Relaxed point defects in CuNaZnSiS4 (I-4)

Each is one defect in a periodic cell, named by the atoms that it adds and removes. Nearby atoms may have rearranged, and its site needn't be the most stable one. Unless it was free, the lattice is the bulk crystal's, which may come from another functional.

Ni in place of one Cu atom (Cu5Na6NiS24Si6Zn6, charge +1, atomic moments summing to 1.8 μB), loosely relaxed in r2SCAN:
48
Lattice="2.7208 -8.1624 -5.4123 2.7208 8.1624 -5.4123 8.1624 -2.7208 5.4123" pbc="T T T"
Ni 5.432 0.002 -10.655
Na 5.41 -2.719 -8.138
Zn 8.183 -0.041 -8.097
S 4.053 -4.273 -6.594
S 6.808 -1.166 -6.603
S 4.075 1.17 -6.613
Si 5.478 -5.41 -5.481
Cu 2.721 -2.713 -5.398
Cu 8.149 -2.727 -5.419
Si 5.439 0.007 -5.438
Si 10.885 -0.004 -5.374
Cu 2.721 2.698 -5.405
Si 5.422 5.452 -5.377
S 4.343 -6.821 -4.275
S 11.972 -4.063 -4.267
S 4.298 -1.371 -4.258
S 6.598 1.389 -4.275
S 6.583 -4.068 -4.242
S 9.706 -1.38 -4.241
S 4.272 4.059 -4.239
Na 2.762 -5.435 -2.721
Na 8.167 -5.431 -2.714
Zn 5.445 -2.697 -2.719
Zn 10.847 -2.68 -2.68
Na 2.726 -0.034 -2.702
Na 8.132 0.008 -2.714
Zn 5.445 2.712 -2.736
Zn 10.842 2.727 -2.713
S 6.816 -7.027 -1.181
S 9.543 -3.877 -1.172
S 4.066 -3.82 -1.185
S 6.787 -1.571 -1.176
S 9.543 1.545 -1.183
S 4.119 1.556 -1.194
S 6.764 3.865 -1.189
S 9.604 -9.333 -1.126
S 1.275 -1.527 -1.132
Si 8.127 2.675 -0.059
Cu 5.438 -5.429 -0.015
Si 8.162 -2.721 -0.007
Cu 5.443 -0.011 0.001
S 9.319 -6.773 1.189
S 6.99 -4.097 1.155
S 9.33 -1.361 1.176
S 3.888 -1.347 1.184
S 7.01 1.333 1.174
Na 5.462 -2.712 2.734
Zn 8.201 -0.001 2.688

Ni in place of one Cu atom (Cu5Na6NiS24Si6Zn6, atomic moments summing to 1 μB), relaxed in r2SCAN:
48
Lattice="2.7208 -8.1624 -5.4123 2.7208 8.1624 -5.4123 8.1624 -2.7208 5.4123" pbc="T T T"
Na 5.428 -2.688 -8.186
S 4.087 -4.27 -6.612
S 6.816 -1.157 -6.61
S 4.064 1.155 -6.606
Si 5.458 -5.441 -5.448
Cu 2.728 -2.726 -5.407
Cu 8.161 -2.723 -5.424
Si 5.44 -0.003 -5.438
Si 10.872 0.021 -5.399
Cu 2.717 2.698 -5.403
Si 5.447 5.414 -5.403
S 4.301 -6.851 -4.312
S 6.595 -4.067 -4.252
S 12.018 -4.031 -4.308
S 6.598 1.374 -4.268
S 4.292 -1.374 -4.247
S 9.71 -1.367 -4.246
S 4.291 4.034 -4.24
Na 2.743 -5.472 -2.757
Zn 5.445 -8.174 -2.734
Na 8.165 -5.436 -2.712
Zn 5.444 -2.721 -2.718
Zn 10.88 -2.707 -2.73
Na 2.695 -0.04 -2.683
Na 8.138 0.001 -2.711
Zn 5.448 2.698 -2.723
Zn 10.868 2.731 -2.682
S 6.784 -7.011 -1.191
S 4.089 -3.88 -1.198
S 9.554 -3.871 -1.18
S 6.782 -1.579 -1.175
S 9.532 1.548 -1.176
S 4.113 1.553 -1.191
S 6.772 3.859 -1.194
S 9.575 -9.291 -1.106
S 1.315 -1.576 -1.107
Ni 10.881 -10.879 0
Cu 5.446 -5.439 -0.011
Si 8.165 -2.73 -0.009
Cu 5.436 -0.021 0.011
Si 8.148 2.708 -0.023
S 9.307 -6.76 1.189
S 7.006 -4.102 1.166
S 3.894 -1.381 1.191
S 9.313 -1.355 1.179
S 7.008 1.333 1.171
Zn 8.17 0.001 2.715
Na 5.491 -2.708 2.759

Ni in place of one Cu atom (Cu15Na16NiS64Si16Zn16, charge -1), relaxed in r2SCAN:
128
Lattice="0 -10.8831 -10.8246 -10.8831 0 -10.8246 10.8831 0 -10.8246" pbc="T T T"
S -1.386 -9.74 -28.231
S -4.297 -9.492 -25.89
S 1.152 -9.502 -25.889
S -1.158 -6.822 -25.891
Na -2.73 -10.876 -24.364
Zn 0 -8.161 -24.359
S -6.781 -9.32 -22.828
S -1.346 -9.317 -22.824
S 4.098 -9.315 -22.826
S -4.096 -7.005 -22.82
S 1.339 -7.008 -22.821
S -1.348 -3.869 -22.825
Cu 5.456 -10.877 -21.66
Si 2.723 -8.161 -21.65
Cu -0.006 -5.431 -21.66
Si -8.186 -8.193 -21.632
Si -2.723 -8.161 -21.644
Cu -5.44 -5.441 -21.648
Si -2.695 -2.687 -21.629
S -9.363 -9.602 -20.541
S -3.877 -9.544 -20.481
S 1.569 -9.542 -20.479
S 7.019 -9.538 -20.478
S -7.018 -6.788 -20.474
S -1.57 -6.786 -20.475
S 3.874 -6.782 -20.484
S -3.868 -4.09 -20.471
S 1.561 -4.104 -20.475
S -1.517 -1.278 -20.539
Zn -8.189 -10.854 -18.986
Na -10.88 -8.215 -18.993
Na 5.451 -8.161 -18.957
Zn 2.716 -5.431 -18.953
Na -0.008 -2.672 -18.984
Zn -2.695 -0.032 -18.983
Zn -2.726 -10.882 -18.94
Na -5.45 -8.161 -18.942
Na 0.007 -8.159 -18.94
Zn -8.171 -5.457 -18.947
Zn -2.721 -5.429 -18.945
Na -5.437 -2.718 -18.939
S -6.819 -9.738 -17.408
S -1.379 -9.728 -17.413
S 4.065 -9.721 -17.411
S -9.528 -6.614 -17.428
S -4.06 -6.592 -17.409
S 1.384 -6.589 -17.41
S 6.818 -6.594 -17.41
S -6.83 -4.291 -17.412
S -1.362 -4.275 -17.423
S 4.064 -4.288 -17.41
S -4.067 -1.145 -17.406
S 1.384 -1.143 -17.408
Cu -8.166 -8.165 -16.26
Cu -2.72 -2.719 -16.258
Si 5.439 -10.881 -16.231
Cu -2.72 -8.165 -16.237
Cu 2.716 -8.163 -16.245
Cu 8.163 -8.167 -16.249
Si -5.446 -5.441 -16.239
Si -0.001 -5.44 -16.236
Si 5.441 -5.441 -16.235
Cu 2.72 -2.717 -16.249
Si -0.001 0 -16.238
Si 5.442 -0.001 -16.232
S -4.278 -9.519 -15.053
S 1.142 -9.496 -15.07
S -6.593 -6.828 -15.074
S -1.147 -6.82 -15.066
S 4.288 -6.819 -15.065
S -9.741 -4.062 -15.071
S -4.3 -4.053 -15.075
S 1.154 -4.059 -15.066
S 6.592 -4.061 -15.068
S -6.612 -1.361 -15.053
S -1.155 -1.379 -15.062
S 4.295 -1.389 -15.066
Na -2.674 -10.87 -13.494
Zn -5.429 -8.158 -13.529
Zn -0.032 -8.193 -13.489
Zn 5.431 -8.164 -13.522
Na -8.166 -5.44 -13.542
Na -2.722 -5.432 -13.542
Na 2.72 -5.441 -13.525
Na 8.164 -5.432 -13.528
Zn -10.851 -2.693 -13.491
Zn -5.463 -2.723 -13.528
Zn -0.001 -2.719 -13.533
Zn 5.453 -2.715 -13.521
Na 2.729 -0.001 -13.541
S -4.088 -7.008 -12.008
S 1.348 -7.013 -12.003
S -6.796 -3.876 -12.005
S -1.34 -3.872 -11.997
S 4.099 -3.873 -11.993
S -4.099 -1.569 -12.005
S 1.347 -1.563 -12
S 6.784 -1.561 -12.002
S -1.277 -9.375 -11.935
S -9.606 -1.51 -11.936
Cu -5.442 -5.443 -10.858
Si -2.685 -8.187 -10.846
Cu 0.007 -5.452 -10.838
Si -8.198 -2.697 -10.844
Si -2.724 -2.721 -10.825
Si 2.723 -2.719 -10.819
Cu -5.454 -0.007 -10.838
Cu 0.001 0 -10.836
S -1.564 -6.776 -9.654
S -3.877 -4.1 -9.66
S 1.567 -4.095 -9.653
S -7.018 -1.344 -9.655
S -1.572 -1.338 -9.656
S 3.875 -1.335 -9.655
Zn -2.718 -5.451 -8.13
Na -5.452 -2.72 -8.131
Na -0.008 -2.722 -8.119
Zn 2.724 0.001 -8.115
S -1.386 -4.293 -6.588
S -4.066 -1.16 -6.586
S 1.377 -1.154 -6.591
Si -0.002 -5.444 -5.415
Cu -2.715 -2.72 -5.421
Cu 2.718 -2.719 -5.414
Si 0 0 -5.407
S -1.143 -1.386 -4.244
Na 2.673 -0.009 -2.666
Ni 0.005 0 -0.008
